Relaxed structures: Fm-3m Pt(111) on Pmn21 AgCd2GaS4(100)

15 cells of Pt(111) on 2 of AgCd2GaS4(100), with [13-4] along [01-1]; the film is strained by −4.5% and −5.0% in the plane and +6.3% along its normal. The learned potential PET-MAD placed the film on the substrate, for up to three pairs of terminations. DFT then relaxed up to 6 Å on each side of the interface, with the rest of the substrate held and the rest of the film rigid, and the same atoms of each slab alone.

The interface (Ag12Cd24Ga12Pt90S48), relaxed in r2SCAN+rVV10:
186
Lattice="6.6091 6.9023 0 -6.6091 6.9023 0 0 0 50.4" pbc="T T F"
S -4.349 8.338 6.686
S 2.26 8.338 6.686
S -0.699 5.937 6.782
S -0.699 12.839 6.782
Ga 0.283 0.88 7.413
Ag -3.08 6.31 7.395
Ag 3.529 6.31 7.395
Ga 0.283 7.782 7.413
Cd 0.031 4.655 8.816
Cd -3.31 9.129 8.839
Cd 3.299 9.129 8.839
Cd 0.031 11.557 8.816
S -0.746 2.232 8.866
S -0.746 9.135 8.866
S -4.037 4.667 9.069
S 2.572 4.667 9.069
S -1.01 5.622 10.938
S -4.026 7.848 10.935
S 2.583 7.848 10.935
S -1.01 12.524 10.938
Ag 0.047 1.029 11.027
Ga -3.289 5.684 10.962
Ga 3.32 5.684 10.962
Ag 0.047 7.931 11.027
S -4.042 4.667 12.854
S 2.567 4.667 12.854
Cd 0.03 4.659 13.014
Cd -3.274 9.146 12.969
Cd 3.335 9.146 12.969
Cd 0.03 11.561 13.014
S -0.737 2.236 13.129
S -0.737 9.138 13.129
Ga 0.011 1.214 15.025
Ag -3.297 5.79 15.025
Ag 3.312 5.79 15.025
S -0.762 5.974 15.025
S -4.323 8.129 15.025
Ga 0.011 8.116 15.025
S 2.287 8.129 15.025
S -0.762 12.876 15.025
S -0.737 2.236 16.921
S -0.737 9.138 16.921
Cd 0.03 4.659 17.036
Cd 0.03 11.561 17.036
Cd -3.274 9.146 17.081
Cd 3.335 9.146 17.081
S -4.042 4.667 17.196
S 2.567 4.667 17.196
Ag 0.008 1.112 19.093
Ga -3.293 5.688 19.093
S -1.018 5.676 19.093
Ga 3.316 5.688 19.093
S -4.067 7.831 19.093
S 2.542 7.831 19.093
Ag 0.008 8.015 19.093
S -1.018 12.578 19.093
S -4.042 4.667 20.989
S 2.567 4.667 20.989
Cd 0.03 4.659 21.149
Cd -3.274 9.146 21.104
Cd 3.335 9.146 21.104
Cd 0.03 11.561 21.149
S -0.737 2.236 21.264
S -0.737 9.138 21.264
Ga 0.011 1.214 23.16
Ag -3.297 5.79 23.16
Ag 3.312 5.79 23.16
S -0.762 5.974 23.16
S -4.323 8.129 23.16
Ga 0.011 8.116 23.16
S 2.287 8.129 23.16
S -0.762 12.876 23.16
S -0.835 9.257 24.961
S -0.619 2.166 25.111
Cd 0.155 4.554 25.062
Cd 3.501 9.164 25.135
S -4.072 4.605 25.313
S 2.672 4.641 25.349
Cd -3.37 9.088 25.262
Cd 0.005 11.674 25.253
Ag 0.108 7.837 26.722
S -1.031 5.567 27.071
S 2.568 7.771 27.083
Ga -3.273 5.626 27.185
S -4.227 7.696 27.215
Ga 3.392 5.646 27.288
S 5.642 5.967 27.265
S 2.247 4.473 28.876
S -4.006 4.427 29.001
Ag -5.98 7.492 29.08
Cd -3.144 8.995 29.063
S -0.583 9.07 29.085
Cd -0.053 6.338 29.215
Cd -0.096 11.592 29.223
Cd 3.085 8.707 29.285
S -0.573 2.873 29.772
Pt -3.218 4.69 31.249
Pt -0.539 4.65 31.286
Pt 2.172 4.677 31.265
Pt 3.435 6.942 31.434
Pt -1.866 6.949 31.527
Pt 6.065 6.926 31.541
Pt -4.496 6.959 31.48
Pt -0.537 9.231 31.473
Pt -1.834 11.559 31.493
Pt -1.904 2.335 31.577
Pt 0.83 2.347 31.56
Pt 0.807 6.934 31.672
Pt -3.171 9.26 31.695
Pt 2.075 9.258 31.717
Pt 0.79 11.574 31.78
Pt -1.941 4.76 33.704
Pt 0.748 4.761 33.789
Pt 3.376 4.739 33.876
Pt 2.037 2.448 34.023
Pt -0.577 2.463 34.041
Pt -5.864 7.039 34.03
Pt 4.715 7.037 33.994
Pt -3.231 7.053 34
Pt -1.885 9.341 34.044
Pt 0.726 9.341 34.037
Pt 3.421 9.342 34.038
Pt -4.527 4.739 34.097
Pt -0.586 7.02 34.058
Pt 2.085 7.046 34.062
Pt -0.598 11.653 34.106
Pt -0.593 4.757 36.245
Pt 2.04 4.761 36.346
Pt -1.912 2.465 36.443
Pt 0.736 2.468 36.444
Pt -3.206 4.761 36.426
Pt -4.551 7.057 36.438
Pt -1.914 7.053 36.444
Pt 3.381 7.054 36.443
Pt 6.02 7.059 36.44
Pt -3.233 9.364 36.431
Pt -0.589 9.356 36.446
Pt 2.058 9.357 36.438
Pt -1.932 11.659 36.435
Pt 0.731 7.048 36.464
Pt 0.736 11.658 36.484
Pt -0.59 2.547 38.853
Pt 2.054 2.547 38.853
Pt -4.555 4.848 38.853
Pt -1.912 4.848 38.853
Pt 0.732 4.848 38.853
Pt 3.376 4.848 38.853
Pt -5.877 7.148 38.853
Pt -3.233 7.148 38.853
Pt -0.59 7.148 38.853
Pt 2.054 7.148 38.853
Pt 4.698 7.148 38.853
Pt -1.912 9.449 38.853
Pt 0.732 9.449 38.853
Pt 3.376 9.449 38.853
Pt -0.59 11.75 38.853
Pt -0.591 1.004 41.258
Pt -1.913 3.305 41.258
Pt 0.731 3.305 41.258
Pt -3.234 5.606 41.258
Pt -0.591 5.606 41.258
Pt 2.053 5.605 41.258
Pt 4.696 5.606 41.258
Pt -4.556 7.906 41.258
Pt -1.913 7.906 41.258
Pt 0.731 7.906 41.258
Pt 3.375 7.906 41.258
Pt -3.235 10.207 41.258
Pt -0.591 10.207 41.258
Pt 2.053 10.207 41.258
Pt 0.731 12.508 41.258
Pt 0.729 1.769 43.72
Pt -3.236 4.069 43.72
Pt -0.593 4.069 43.72
Pt 2.051 4.069 43.72
Pt -4.558 6.37 43.72
Pt -1.915 6.37 43.72
Pt 0.729 6.37 43.72
Pt 3.373 6.37 43.72
Pt 6.016 6.37 43.72
Pt -3.237 8.671 43.72
Pt -0.593 8.671 43.72
Pt 2.051 8.671 43.72
Pt 4.694 8.671 43.72
Pt -1.915 10.972 43.72
Pt 0.729 10.972 43.72

The strained slab of Fm-3m Pt(111) alone (Pt90), relaxed in r2SCAN+rVV10:
90
Lattice="6.6091 6.9023 0 -6.6091 6.9023 0 0 0 25.6" pbc="T T F"
Pt -1.9 2.101 6.771
Pt 0.743 2.101 6.771
Pt -3.222 4.402 6.772
Pt -0.579 4.402 6.771
Pt 2.065 4.402 6.771
Pt -4.544 6.702 6.772
Pt -1.9 6.702 6.772
Pt 0.743 6.702 6.771
Pt 3.387 6.702 6.772
Pt 6.03 6.702 6.771
Pt -3.222 9.003 6.771
Pt -0.579 9.003 6.772
Pt 2.065 9.003 6.77
Pt -1.9 11.304 6.771
Pt 0.743 11.304 6.771
Pt -0.574 2.397 9.207
Pt 2.07 2.397 9.207
Pt -1.895 4.698 9.208
Pt 0.748 4.698 9.207
Pt 3.392 4.698 9.207
Pt -5.861 6.999 9.208
Pt -3.217 6.999 9.208
Pt -0.573 6.999 9.208
Pt 2.07 6.999 9.207
Pt 4.714 6.999 9.208
Pt -1.895 9.3 9.207
Pt 0.748 9.3 9.207
Pt 3.392 9.3 9.207
Pt -0.574 11.601 9.207
Pt 2.07 11.601 9.208
Pt -1.893 2.478 11.61
Pt 0.751 2.478 11.61
Pt -3.214 4.778 11.61
Pt -0.571 4.778 11.61
Pt 2.073 4.778 11.61
Pt -4.536 7.079 11.61
Pt -1.893 7.079 11.61
Pt 0.751 7.079 11.61
Pt 3.395 7.079 11.61
Pt 6.038 7.079 11.61
Pt -3.214 9.38 11.61
Pt -0.571 9.38 11.61
Pt 2.073 9.38 11.61
Pt -1.892 11.681 11.61
Pt 0.751 11.681 11.61
Pt -0.569 2.613 14.025
Pt 2.075 2.613 14.025
Pt -4.534 4.914 14.025
Pt -1.891 4.914 14.025
Pt 0.753 4.914 14.025
Pt 3.397 4.914 14.025
Pt -5.856 7.215 14.025
Pt -3.212 7.215 14.025
Pt -0.569 7.215 14.025
Pt 2.075 7.215 14.025
Pt 4.719 7.215 14.025
Pt -1.891 9.515 14.025
Pt 0.753 9.515 14.025
Pt 3.397 9.515 14.025
Pt -0.569 11.816 14.025
Pt -0.57 1.07 16.43
Pt -1.892 3.371 16.43
Pt 0.752 3.371 16.43
Pt -3.213 5.672 16.43
Pt -0.57 5.672 16.43
Pt 2.074 5.672 16.43
Pt 4.717 5.672 16.43
Pt -4.535 7.973 16.43
Pt -1.892 7.973 16.43
Pt 0.752 7.973 16.43
Pt 3.396 7.973 16.43
Pt -3.213 10.274 16.43
Pt -0.57 10.274 16.43
Pt 2.074 10.274 16.43
Pt 0.752 12.574 16.43
Pt 0.75 1.835 18.891
Pt -3.216 4.136 18.891
Pt -0.572 4.136 18.891
Pt 2.072 4.136 18.891
Pt -4.537 6.437 18.891
Pt -1.894 6.437 18.891
Pt 0.75 6.437 18.891
Pt 3.394 6.437 18.891
Pt 6.037 6.437 18.891
Pt -3.216 8.737 18.891
Pt -0.572 8.737 18.891
Pt 2.072 8.737 18.891
Pt 4.715 8.737 18.891
Pt -1.894 11.038 18.891
Pt 0.75 11.038 18.891

The interface (Ag12Cd24Ga12Pt90S48), relaxed in r2SCAN+rVV10:
186
Lattice="6.6091 6.9023 0 -6.6091 6.9023 0 0 0 50.4" pbc="T T F"
S -3.925 4.896 6.579
S 2.685 4.896 6.579
S -0.669 2.275 7.137
S -0.669 9.177 7.137
Cd 0.461 4.504 7.433
Cd 0.461 11.406 7.433
Cd -3.073 9.73 7.507
Cd 3.536 9.73 7.507
Ag -3.375 5.634 8.923
Ag 3.234 5.634 8.923
Ga 0.045 1.249 9.019
S -0.772 6.006 9.03
S -4.268 8.111 9.016
S 2.342 8.111 9.016
Ga 0.045 8.152 9.019
S -0.772 12.908 9.03
S -0.717 2.262 10.934
S -0.717 9.165 10.934
Cd 0.034 4.694 11.037
Cd 0.034 11.596 11.037
Cd -3.259 9.117 11.095
Cd 3.35 9.117 11.095
S -4.028 4.654 11.194
S 2.581 4.654 11.194
Ag 0.008 1.112 13.095
Ga -3.293 5.688 13.095
S -1.018 5.676 13.095
Ga 3.316 5.688 13.095
S -4.067 7.831 13.095
S 2.542 7.831 13.095
Ag 0.008 8.015 13.095
S -1.018 12.578 13.095
S -4.042 4.667 14.991
S 2.567 4.667 14.991
Cd -3.274 9.146 15.106
Cd 3.335 9.146 15.106
Cd 0.03 4.659 15.151
Cd 0.03 11.561 15.151
S -0.737 2.236 15.267
S -0.737 9.138 15.267
Ga 0.011 1.214 17.163
Ag -3.297 5.79 17.163
Ag 3.312 5.79 17.163
S -0.762 5.974 17.163
S -4.323 8.129 17.163
Ga 0.011 8.116 17.163
S 2.287 8.129 17.163
S -0.762 12.876 17.163
S -0.737 2.236 19.059
S -0.737 9.138 19.059
Cd 0.03 4.659 19.174
Cd -3.274 9.146 19.219
Cd 3.335 9.146 19.219
Cd 0.03 11.561 19.174
S -4.042 4.667 19.334
S 2.567 4.667 19.334
Ag 0.008 1.112 21.23
Ga -3.293 5.688 21.23
S -1.018 5.676 21.23
Ga 3.316 5.688 21.23
S -4.067 7.831 21.23
S 2.542 7.831 21.23
Ag 0.008 8.015 21.23
S -1.018 12.578 21.23
S -4.042 4.667 23.126
S 2.567 4.667 23.126
Cd -3.274 9.146 23.242
Cd 3.335 9.146 23.242
Cd 0.03 4.659 23.286
Cd 0.03 11.561 23.286
S -0.737 2.236 23.402
S -0.737 9.138 23.402
Ag 3.453 5.874 25.183
Ga 0.083 1.183 25.256
Ag -3.349 5.859 25.272
S -0.801 6.008 25.264
Ga -0.003 8.131 25.3
S 2.273 8.129 25.31
S -4.27 8.218 25.373
S -0.653 12.848 25.364
S -0.774 2.341 27.023
Cd 0.127 4.673 27.187
S -0.784 9.22 27.164
S 2.609 4.653 27.289
Cd 3.354 9.174 27.329
S -4.029 4.644 27.424
Cd 0.066 11.591 27.526
Cd -3.29 9.151 27.606
Ga 3.09 5.712 29.213
S -0.888 5.841 29.151
S -4.435 7.627 29.228
Ga -3.195 5.665 29.266
S 5.392 5.941 29.269
Ag -0.396 1.762 29.367
S 2.558 7.976 29.391
Ag -0.096 8.329 29.381
Pt -0.421 5.436 31.413
Pt 2.234 5.389 31.452
Pt 4.905 5.429 31.527
Pt -1.736 3.139 31.586
Pt 0.901 3.132 31.588
Pt -4.362 7.753 31.558
Pt 3.538 7.77 31.574
Pt -3.042 10.034 31.602
Pt -0.408 10.032 31.63
Pt -3.087 5.404 31.651
Pt -1.738 7.742 31.733
Pt 2.212 10.035 31.7
Pt 0.919 12.318 31.744
Pt -0.402 0.83 31.846
Pt 0.897 7.716 31.85
Pt 0.86 5.41 33.887
Pt 3.533 5.402 33.942
Pt -0.443 3.112 34.095
Pt 2.197 3.134 34.063
Pt -1.756 5.416 34.055
Pt -3.107 7.717 34.063
Pt 4.802 7.719 34.089
Pt -1.767 10.011 34.102
Pt 0.876 10.015 34.146
Pt 3.529 10.03 34.105
Pt -0.454 12.321 34.114
Pt -4.407 5.411 34.158
Pt -5.72 7.72 34.153
Pt -0.452 7.707 34.211
Pt 2.199 7.701 34.174
Pt 2.191 5.416 36.389
Pt -0.452 0.812 36.526
Pt -1.768 3.12 36.513
Pt 0.876 3.123 36.505
Pt -3.085 5.416 36.51
Pt -0.435 5.411 36.487
Pt 4.821 5.415 36.487
Pt -4.412 7.721 36.506
Pt -1.779 7.713 36.536
Pt 3.525 7.714 36.518
Pt -3.097 10.025 36.507
Pt -0.456 10.021 36.527
Pt 2.198 10.017 36.534
Pt 0.873 7.707 36.572
Pt 0.868 12.319 36.554
Pt -0.447 3.205 38.938
Pt 2.196 3.205 38.938
Pt -4.413 5.506 38.938
Pt -1.769 5.506 38.938
Pt 0.875 5.506 38.938
Pt 3.518 5.506 38.938
Pt -5.734 7.806 38.938
Pt -3.091 7.806 38.938
Pt -0.447 7.806 38.938
Pt 2.196 7.806 38.938
Pt 4.84 7.806 38.938
Pt -1.769 10.107 38.938
Pt 0.875 10.107 38.938
Pt 3.518 10.107 38.938
Pt -0.447 12.408 38.938
Pt -0.448 1.662 41.343
Pt -1.77 3.963 41.343
Pt 0.874 3.963 41.343
Pt 3.517 3.963 41.343
Pt -5.736 6.264 41.343
Pt -3.092 6.264 41.343
Pt -0.448 6.264 41.343
Pt 2.195 6.264 41.343
Pt 4.839 6.264 41.343
Pt -4.414 8.565 41.343
Pt -1.77 8.565 41.343
Pt 0.874 8.565 41.343
Pt 3.517 8.565 41.343
Pt -0.448 10.865 41.343
Pt 2.195 10.865 41.343
Pt -1.772 2.427 43.804
Pt 0.872 2.427 43.804
Pt -3.094 4.728 43.804
Pt -0.45 4.728 43.804
Pt 2.193 4.728 43.804
Pt -4.416 7.028 43.804
Pt -1.772 7.028 43.804
Pt 0.872 7.028 43.804
Pt 3.515 7.028 43.804
Pt 6.159 7.028 43.804
Pt -3.094 9.329 43.804
Pt -0.45 9.329 43.804
Pt 2.193 9.329 43.804
Pt -1.772 11.63 43.804
Pt 0.871 11.63 43.804
